Relaxed crystal structures

SrFe2O5 (Pm), relaxed in r2SCAN+U:
{"group": "Pm", "cell": {"a": 5.218, "b": 3.698, "c": 5.644, "beta": 116.71}, "sites": [["Sr", "1a", 0, 0, 0], ["Fe", "1b", 0.32, 0.5, 0.6623], ["Fe", "1b", 0.6615, 0.5, 0.3376], ["O", "1a", 0.2832, 0, 0.6721], ["O", "1a", 0.6132, 0, 0.309], ["O", "1b", 0.0108, 0.5, 0.3181], ["O", "1b", 0.3325, 0.5, 0.9984], ["O", "1b", 0.6889, 0.5, 0.6814]]}

SrFe2O5 (Pbam), relaxed in r2SCAN+U:
{"group": "Pbam", "cell": {"a": 7.669, "b": 8.781, "c": 5.717}, "sites": [["Sr", "4g", 0.1423, 0.1728, 0], ["Fe", "4f", 0, 0.5, 0.2572], ["Fe", "4h", 0.4023, 0.3562, 0.5], ["O", "4e", 0, 0, 0.294], ["O", "4g", 0.1465, 0.4546, 0], ["O", "4h", 0.1566, 0.4401, 0.5], ["O", "8i", 0.4019, 0.2175, 0.2677]]}

SrFe2O5 (C2/c), relaxed in r2SCAN+U:
{"group": "C2/c", "cell": {"a": 6.638, "b": 9.227, "c": 6.944, "beta": 110.67}, "sites": [["Sr", "4e", 0, 0.1619, 0.25], ["Fe", "4b", 0.5, 0, 0.5], ["Fe", "4e", 0, 0.1908, 0.75], ["O", "4e", 0.5, 0.0631, 0.75], ["O", "8f", 0.1708, 0.0715, 0.9324], ["O", "8f", 0.4049, 0.1861, 0.4049]]}

SrFe2O5 (Amm2), relaxed in r2SCAN+U:
{"group": "Amm2", "cell": {"a": 3.996, "b": 9.4, "c": 5.521}, "sites": [["Sr", "2a", 0, 0, 0], ["Fe", "4e", 0.5, 0.1501, 0.4949], ["O", "2b", 0.5, 0, 0.7203], ["O", "4d", 0, 0.0787, 0.4536], ["O", "4e", 0.5, 0.1775, 0.1514]]}

SrFe2O5 (C2/m), relaxed in r2SCAN+U:
{"group": "C2/m", "cell": {"a": 16.27, "b": 3.945, "c": 8.902, "beta": 101.02}, "sites": [["Sr", "4i", 0.3672, 0, 0.006], ["Sr", "2d", 0, 0.5, 0.5], ["Fe", "4i", 0.0385, 0, 0.2097], ["Fe", "4i", 0.2123, 0, 0.3747], ["Fe", "4i", 0.3399, 0.5, 0.3219], ["O", "4i", 0.0349, 0.5, 0.2135], ["O", "4i", 0.1155, 0, 0.4491], ["O", "4i", 0.1544, 0, 0.1834], ["O", "4i", 0.175, 0.5, 0.6662], ["O", "4i", 0.2393, 0.5, 0.3997], ["O", "4i", 0.3015, 0.5, 0.1269], ["O", "4i", 0.4485, 0.5, 0.3176], ["O", "2a", 0, 0, 0]]}

SrFe2O5 (Cmmm), relaxed in r2SCAN+U:
{"group": "Cmmm", "cell": {"a": 3.96, "b": 11.868, "c": 3.748}, "sites": [["Sr", "2a", 0, 0, 0], ["Fe", "4j", 0, 0.3382, 0.5], ["O", "2c", 0.5, 0, 0.5], ["O", "4j", 0, 0.1721, 0.5], ["O", "4i", 0, 0.353, 0]]}

SrFe2O5 (Pbam), relaxed in r2SCAN+U:
{"group": "Pbam", "cell": {"a": 7.652, "b": 9.062, "c": 5.824}, "sites": [["Sr", "4g", 0.1351, 0.1769, 0], ["Fe", "4f", 0, 0.5, 0.2475], ["Fe", "4h", 0.3621, 0.326, 0.5], ["O", "4e", 0, 0, 0.3734], ["O", "4g", 0.1588, 0.4497, 0], ["O", "4h", 0.1466, 0.4283, 0.5], ["O", "8i", 0.3896, 0.2094, 0.2536]]}

SrO2 (I4/mmm), relaxed in r2SCAN+U:
{"group": "I4/mmm", "cell": {"a": 3.538, "c": 6.673}, "sites": [["Sr", "2a", 0, 0, 0], ["O", "4e", 0, 0, 0.3885]]}

SrFe2O5 (P2/c), relaxed in r2SCAN+U:
{"group": "P2/c", "cell": {"a": 34.142, "b": 5.069, "c": 5.468, "beta": 92.74}, "sites": [["Sr", "4g", 0.3119, 0.273, 0.1869], ["Sr", "4g", 0.4058, 0.7548, 0.2216], ["Sr", "2f", 0.5, 0.2518, 0.25], ["Fe", "4g", 0.0225, 0.7498, 0.9819], ["Fe", "4g", 0.0853, 0.7502, 0.6207], ["Fe", "4g", 0.1301, 0.7498, 0.0842], ["Fe", "4g", 0.1937, 0.755, 0.7209], ["Fe", "4g", 0.2367, 0.7325, 0.1736], ["O", "2e", 0, 0.9444, 0.25], ["O", "4g", 0.0329, 0.4028, 0.1283], ["O", "4g", 0.0749, 0.0965, 0.4734], ["O", "4g", 0.1075, 0.555, 0.3523], ["O", "4g", 0.1411, 0.0954, 0.231], ["O", "4g", 0.1818, 0.4051, 0.5788], ["O", "4g", 0.2179, 0.9415, 0.4536], ["O", "4g", 0.2472, 0.4016, 0.3431], ["O", "4g", 0.2939, 0.8221, 0.2581], ["O", "4g", 0.3309, 0.7566, 0.1401], ["O", "4g", 0.3858, 0.2578, 0.1656], ["O", "4g", 0.4262, 0.2544, 0.2806], ["O", "4g", 0.4799, 0.7528, 0.2969]]}

SrFe2O5 (Pmc21), relaxed in r2SCAN+U:
{"group": "Pmc2_1", "cell": {"a": 3.747, "b": 5.657, "c": 10.835}, "sites": [["Sr", "2a", 0, -0.0395, 0.385], ["Fe", "2b", 0.5, -0.0981, 0.1475], ["Fe", "2b", 0.5, 0.58, 0.8528], ["O", "2b", 0.5, 0.8112, 0.9842], ["O", "2a", 0, -0.0689, 0.1336], ["O", "2a", 0, 0.5576, 0.8793], ["O", "2b", 0.5, 0.7237, 0.297], ["O", "2b", 0.5, 0.8159, 0.7345]]}

SrFe2O5 (C2/m), relaxed in r2SCAN+U:
{"group": "C2/m", "cell": {"a": 7.764, "b": 8.712, "c": 6.077, "beta": 107.77}, "sites": [["Sr", "4i", 0.2437, 0, 1.0461], ["Fe", "8j", 0.0846, 0.2912, 0.3093], ["O", "4g", 0, 0.2022, 0], ["O", "4i", 0.0228, 0, 0.411], ["O", "4i", 0.4088, 0, 0.7576], ["O", "8j", 0.1647, 0.2846, 0.6522]]}
